Relaxed structures: F-43m GaSb(100) on I-42d MgSiAs2(101)

4 cells of GaSb(100) on 2 of MgSiAs2(101), with [010] along [010]; the film is strained by −0.2% and −3.4% in the plane and +1.9% along its normal. The learned potential PET-MAD placed the film on the substrate, for up to three pairs of terminations. DFT then relaxed up to 6 Å on each side of the interface, with the rest of the substrate held and the rest of the film rigid, and the same atoms of each slab alone.

The strained slab of F-43m GaSb(100) alone (32 Ga and 32 Sb atoms), relaxed in r2SCAN+rVV10:
64
Lattice="5.9008 0 0 0 12.1927 0 0 0 35.84" pbc="T T F"
Ga 4.685 3.164 6.814
Ga 4.685 9.261 6.81
Sb 2.946 1.384 6.917
Sb 0.523 4.944 6.916
Sb 2.946 7.481 6.914
Sb 0.523 11.04 6.915
Ga 4.683 0.113 8.566
Ga 1.732 3.162 8.573
Ga 4.683 6.211 8.566
Ga 1.732 9.258 8.572
Sb 0.249 1.641 10.146
Sb 3.216 4.68 10.146
Sb 0.249 7.738 10.146
Sb 3.216 10.776 10.146
Ga 1.732 0.112 11.695
Ga 4.682 3.16 11.695
Ga 1.732 6.208 11.695
Ga 4.682 9.256 11.695
Sb 3.207 1.636 13.252
Sb 0.257 4.684 13.252
Sb 3.207 7.732 13.252
Sb 0.257 10.781 13.252
Ga 4.682 0.112 14.809
Ga 1.732 3.16 14.809
Ga 4.682 6.208 14.809
Ga 1.732 9.256 14.809
Sb 0.257 1.636 16.366
Sb 3.207 4.684 16.366
Sb 0.257 7.732 16.366
Sb 3.207 10.781 16.366
Ga 1.732 0.112 17.922
Ga 4.682 3.16 17.922
Ga 1.732 6.208 17.922
Ga 4.682 9.256 17.922
Sb 3.207 1.636 19.479
Sb 0.257 4.684 19.479
Sb 3.207 7.732 19.479
Sb 0.257 10.781 19.479
Ga 4.682 0.112 21.036
Ga 1.732 3.16 21.036
Ga 4.682 6.208 21.036
Ga 1.732 9.256 21.036
Sb 0.257 1.636 22.593
Sb 3.207 4.684 22.593
Sb 0.257 7.732 22.593
Sb 3.207 10.781 22.593
Ga 1.732 0.112 24.15
Ga 4.682 3.16 24.15
Ga 1.732 6.208 24.15
Ga 4.682 9.256 24.15
Sb 3.198 1.626 25.699
Sb 0.27 4.69 25.697
Sb 3.198 7.722 25.699
Sb 0.27 10.786 25.697
Ga 4.687 0.11 27.295
Ga 1.731 3.157 27.302
Ga 4.687 6.206 27.295
Ga 1.731 9.253 27.302
Sb 0.006 1.877 28.929
Sb 3.474 4.425 28.928
Sb 0.006 7.973 28.929
Sb 3.474 10.522 28.928
Ga 1.731 0.093 29.056
Ga 1.731 6.189 29.056

The interface (40 As, 32 Ga, 20 Mg, 32 Sb and 20 Si atoms), relaxed in r2SCAN+rVV10:
144
Lattice="5.9008 0 0 0 12.1927 0 0 0 64" pbc="T T F"
As 1.973 11.892 7.017
Mg 0.703 9.879 7.857
Mg 0.472 1.369 8.292
As 1.628 3.747 8.599
As 4.248 9.484 8.79
Si 2.984 11.473 9.058
Si 0.31 5.349 9.627
As 1.258 7.453 9.553
As 4.251 1.155 9.818
Si 3 3.054 10.412
Si 5.794 9.175 10.536
As 4.375 4.934 10.927
As 1.496 10.916 10.894
Mg 2.864 6.967 11.631
Mg 0.037 0.71 11.777
As 1.713 2.647 12.369
As 4.6 8.711 12.466
Mg 0 4.532 13.042
Mg 2.95 10.628 13.042
As 4.426 0.419 13.873
As 1.475 6.516 13.873
Si 2.95 2.197 14.332
Si 0 8.294 14.332
As 4.213 4.079 14.978
As 1.262 10.175 14.978
Si 2.95 5.96 15.623
Si 0 12.056 15.623
As 1.475 1.641 16.083
As 4.426 7.738 16.083
Mg 0 3.625 16.914
Mg 2.95 9.722 16.914
As 1.688 5.507 17.56
As 4.638 11.603 17.56
Mg 2.95 1.291 18.205
Mg 0 7.388 18.205
As 4.426 3.275 19.037
As 1.475 9.372 19.037
Si 2.95 5.053 19.496
Si 0 11.15 19.496
As 1.262 0.838 20.142
As 4.213 6.934 20.142
Si 0 2.719 20.787
Si 2.95 8.815 20.787
As 1.475 4.497 21.247
As 4.426 10.594 21.247
Mg 2.95 0.385 22.078
Mg 0 6.481 22.078
As 4.638 2.266 22.724
As 1.688 8.362 22.724
Mg 2.95 4.147 23.369
Mg 0 10.243 23.369
As 1.475 0.035 24.201
As 4.426 6.131 24.201
Si 0 1.813 24.66
Si 2.95 7.909 24.66
As 1.262 3.694 25.305
As 4.213 9.79 25.305
Si 0 5.575 25.951
Si 2.95 11.671 25.951
As 4.426 1.257 26.41
As 1.475 7.353 26.41
Mg 2.95 3.241 27.242
Mg 0 9.337 27.242
As 4.649 5.104 27.903
As 1.658 11.254 27.903
Mg 2.938 6.949 28.514
Mg 5.781 0.833 28.688
As 4.348 9.023 29.189
As 1.445 2.837 29.337
Si 2.92 10.778 29.844
Si 5.892 4.612 29.854
As 1.283 6.494 30.474
As 4.161 0.386 30.79
Si 0.019 8.471 30.827
Si 2.807 2.349 31.19
As 1.351 10.263 31.575
As 4.468 3.992 31.677
Mg 3.153 6.128 32.288
As 4.667 8.199 32.714
Mg 4 10.822 32.831
Ga 1.67 2.403 33.408
Ga 0.952 8.562 33.795
Sb 5.784 3.947 34.706
Sb 2.916 0.629 34.93
Sb 2.698 6.922 35.016
Sb 5.614 10.397 35.217
Ga 4.295 2.428 36.336
Ga 1.185 5.441 36.544
Ga 4.207 8.562 36.487
Ga 1.349 11.711 36.713
Sb 2.781 3.916 38.025
Sb 5.665 1.004 38.133
Sb 5.662 7.025 38.095
Sb 2.756 10.039 38.138
Ga 1.263 2.454 39.647
Ga 4.213 5.502 39.647
Ga 1.263 8.551 39.647
Ga 4.213 11.599 39.647
Sb 2.738 0.93 41.204
Sb 5.688 3.978 41.204
Sb 2.738 7.027 41.204
Sb 5.688 10.075 41.204
Ga 4.213 2.454 42.761
Ga 1.263 5.502 42.761
Ga 4.213 8.551 42.761
Ga 1.263 11.599 42.761
Sb 5.688 0.93 44.318
Sb 2.738 3.978 44.318
Sb 5.688 7.027 44.318
Sb 2.738 10.075 44.318
Ga 1.263 2.454 45.875
Ga 4.213 5.502 45.875
Ga 1.263 8.551 45.875
Ga 4.213 11.599 45.875
Sb 2.738 0.93 47.432
Sb 5.688 3.978 47.432
Sb 2.738 7.027 47.432
Sb 5.688 10.075 47.432
Ga 4.213 2.454 48.989
Ga 1.263 5.502 48.989
Ga 4.213 8.551 48.989
Ga 1.263 11.599 48.989
Sb 5.688 0.93 50.545
Sb 2.738 3.978 50.545
Sb 5.688 7.027 50.545
Sb 2.738 10.075 50.545
Ga 1.263 2.454 52.102
Ga 4.213 5.502 52.102
Ga 1.263 8.551 52.102
Ga 4.213 11.599 52.102
Sb 2.752 0.924 53.649
Sb 2.752 7.021 53.649
Sb 5.68 3.988 53.651
Sb 5.68 10.085 53.651
Ga 1.267 5.505 55.247
Ga 1.267 11.601 55.247
Ga 4.212 2.458 55.254
Ga 4.212 8.554 55.254
Sb 0.054 1.189 56.88
Sb 2.487 3.737 56.881
Sb 0.054 7.286 56.88
Sb 2.487 9.834 56.881
Ga 4.213 5.521 57.009
Ga 4.213 11.618 57.009

The interface (40 As, 32 Ga, 20 Mg, 32 Sb and 20 Si atoms), relaxed in r2SCAN+rVV10:
144
Lattice="5.9008 0 0 0 12.1927 0 0 0 64.8" pbc="T T F"
As 3.879 5.137 6.87
Mg 3.267 7.622 7.689
As 4.473 9.982 7.867
Mg 0.896 1.239 7.957
As 1.822 3.892 7.996
Si 5.691 5.374 8.52
Si 2.836 11.668 8.459
As 1.031 7.398 9.004
As 4.349 1.261 9.181
Si 5.776 9.337 9.766
Si 3.106 3.167 9.911
As 1.506 10.967 10.342
As 4.457 4.982 10.466
Mg 2.785 6.966 11.077
Mg 0.028 0.725 11.221
As 1.72 2.644 11.769
As 4.617 8.751 11.778
Mg 0 4.532 12.461
Mg 2.95 10.628 12.461
As 4.426 0.419 13.293
As 1.475 6.516 13.293
Si 2.95 2.197 13.752
Si 0 8.294 13.752
As 4.213 4.079 14.398
As 1.262 10.175 14.398
Si 2.95 5.96 15.043
Si 0 12.056 15.043
As 1.475 1.641 15.502
As 4.426 7.738 15.502
Mg 0 3.625 16.334
Mg 2.95 9.722 16.334
As 1.688 5.507 16.979
As 4.638 11.603 16.979
Mg 2.95 1.291 17.625
Mg 0 7.388 17.625
As 4.426 3.275 18.456
As 1.475 9.372 18.456
Si 2.95 5.053 18.916
Si 0 11.15 18.916
As 1.262 0.838 19.561
As 4.213 6.934 19.561
Si 0 2.719 20.207
Si 2.95 8.815 20.207
As 1.475 4.497 20.666
As 4.426 10.594 20.666
Mg 2.95 0.385 21.498
Mg 0 6.481 21.498
As 4.638 2.266 22.143
As 1.688 8.362 22.143
Mg 2.95 4.147 22.789
Mg 0 10.243 22.789
As 1.475 0.035 23.62
As 4.426 6.131 23.62
Si 0 1.813 24.079
Si 2.95 7.909 24.079
As 1.262 3.694 24.725
As 4.213 9.79 24.725
Si 0 5.575 25.37
Si 2.95 11.671 25.37
As 4.426 1.257 25.83
As 1.475 7.353 25.83
Mg 2.95 3.241 26.661
Mg 0 9.337 26.661
As 4.607 5.14 27.332
As 1.696 11.22 27.297
Mg 0.008 0.9 27.93
Mg 2.87 6.995 28.037
As 4.46 8.947 28.719
As 1.429 2.917 28.769
Si 2.996 10.723 29.187
Si 5.862 4.679 29.275
As 4.219 0.449 29.857
As 1.177 6.536 30.044
Si 2.836 2.227 30.504
Si 0.016 8.571 30.529
As 4.273 4.09 31.022
As 1.738 10.056 31.02
Mg 5.872 11.81 31.692
Mg 2.589 5.948 32.144
As 1.748 1.43 32.448
Sb 4.629 9.357 32.661
Sb 5.659 3.153 33.09
Ga 3.641 1.712 34.193
Ga 3.512 7.422 34.173
Ga 1.22 5.085 34.269
Ga 0.514 10.26 34.334
Sb 5.174 0.032 35.666
Sb 5.25 6.212 35.77
Sb 2.319 9.128 35.811
Sb 2.272 3.216 35.862
Ga 0.764 1.588 37.309
Ga 3.734 10.75 37.342
Ga 3.813 4.695 37.373
Ga 0.769 7.699 37.379
Sb 2.265 0.08 38.903
Sb 5.215 3.128 38.903
Sb 2.265 6.176 38.903
Sb 5.215 9.224 38.903
Ga 3.74 1.604 40.46
Ga 0.79 4.652 40.46
Ga 3.74 7.7 40.46
Ga 0.79 10.748 40.46
Sb 5.215 0.08 42.017
Sb 2.265 3.128 42.017
Sb 5.215 6.176 42.017
Sb 2.265 9.224 42.017
Ga 0.79 1.604 43.574
Ga 3.74 4.652 43.574
Ga 0.79 7.7 43.574
Ga 3.74 10.748 43.574
Sb 2.265 0.08 45.13
Sb 5.215 3.128 45.13
Sb 2.265 6.176 45.13
Sb 5.215 9.224 45.13
Ga 3.74 1.604 46.687
Ga 0.79 4.652 46.687
Ga 3.74 7.7 46.687
Ga 0.79 10.748 46.687
Sb 5.215 0.08 48.244
Sb 2.265 3.128 48.244
Sb 5.215 6.176 48.244
Sb 2.265 9.224 48.244
Ga 0.79 1.604 49.801
Ga 3.74 4.652 49.801
Ga 0.79 7.7 49.801
Ga 3.74 10.748 49.801
Sb 2.265 0.08 51.358
Sb 5.215 3.128 51.358
Sb 2.265 6.176 51.358
Sb 5.215 9.224 51.358
Ga 3.744 1.632 52.921
Ga 0.781 4.627 52.921
Ga 3.744 7.728 52.921
Ga 0.781 10.723 52.921
Sb 5.22 0.086 54.474
Sb 2.269 3.134 54.527
Sb 5.22 6.183 54.474
Sb 2.269 9.231 54.527
Ga 1.175 1.208 55.965
Ga 3.37 5.059 55.965
Ga 1.175 7.305 55.965
Ga 3.37 11.155 55.965
Sb 2.245 0.06 57.966
Sb 2.245 6.157 57.966

The strained slab of F-43m GaSb(100) alone (32 Ga and 32 Sb atoms), relaxed in r2SCAN+rVV10:
64
Lattice="5.9008 0 0 0 12.1927 0 0 0 38.4" pbc="T T F"
Sb 5.352 8.219 6.525
Sb 0.896 3.533 7.219
Ga 1.08 6.267 7.66
Ga 3.4 7.253 8.169
Ga 0.315 9.913 8.322
Ga 4.68 2.369 8.507
Sb 5.289 12.167 9.502
Sb 2.366 3.12 9.624
Sb 2.374 9.176 9.719
Sb 5.255 6.223 9.762
Ga 0.828 1.529 11.177
Ga 3.765 10.811 11.232
Ga 3.79 4.718 11.265
Ga 0.795 7.753 11.281
Sb 2.277 0.091 12.797
Sb 5.228 3.139 12.797
Sb 2.277 6.188 12.797
Sb 5.228 9.236 12.797
Ga 3.752 1.615 14.354
Ga 0.802 4.664 14.354
Ga 3.752 7.712 14.354
Ga 0.802 10.76 14.354
Sb 5.228 0.091 15.911
Sb 2.277 3.139 15.911
Sb 5.228 6.188 15.911
Sb 2.277 9.236 15.911
Ga 0.802 1.615 17.468
Ga 3.752 4.664 17.468
Ga 0.802 7.712 17.468
Ga 3.752 10.76 17.468
Sb 2.277 0.091 19.025
Sb 5.228 3.139 19.025
Sb 2.277 6.188 19.025
Sb 5.228 9.236 19.025
Ga 3.752 1.615 20.582
Ga 0.802 4.664 20.582
Ga 3.752 7.712 20.582
Ga 0.802 10.76 20.582
Sb 5.228 0.091 22.139
Sb 2.277 3.139 22.139
Sb 5.228 6.188 22.139
Sb 2.277 9.236 22.139
Ga 0.802 1.615 23.695
Ga 3.752 4.664 23.695
Ga 0.802 7.712 23.695
Ga 3.752 10.76 23.695
Sb 2.277 0.091 25.253
Sb 5.228 3.139 25.253
Sb 2.277 6.188 25.253
Sb 5.228 9.236 25.253
Ga 3.757 1.643 26.815
Ga 0.794 4.639 26.816
Ga 3.757 7.74 26.815
Ga 0.794 10.735 26.816
Sb 5.233 0.098 28.368
Sb 2.281 3.146 28.421
Sb 5.233 6.194 28.368
Sb 2.281 9.242 28.421
Ga 1.188 1.22 29.86
Ga 3.382 5.071 29.859
Ga 1.188 7.316 29.86
Ga 3.382 11.167 29.859
Sb 2.257 0.072 31.86
Sb 2.257 6.168 31.86
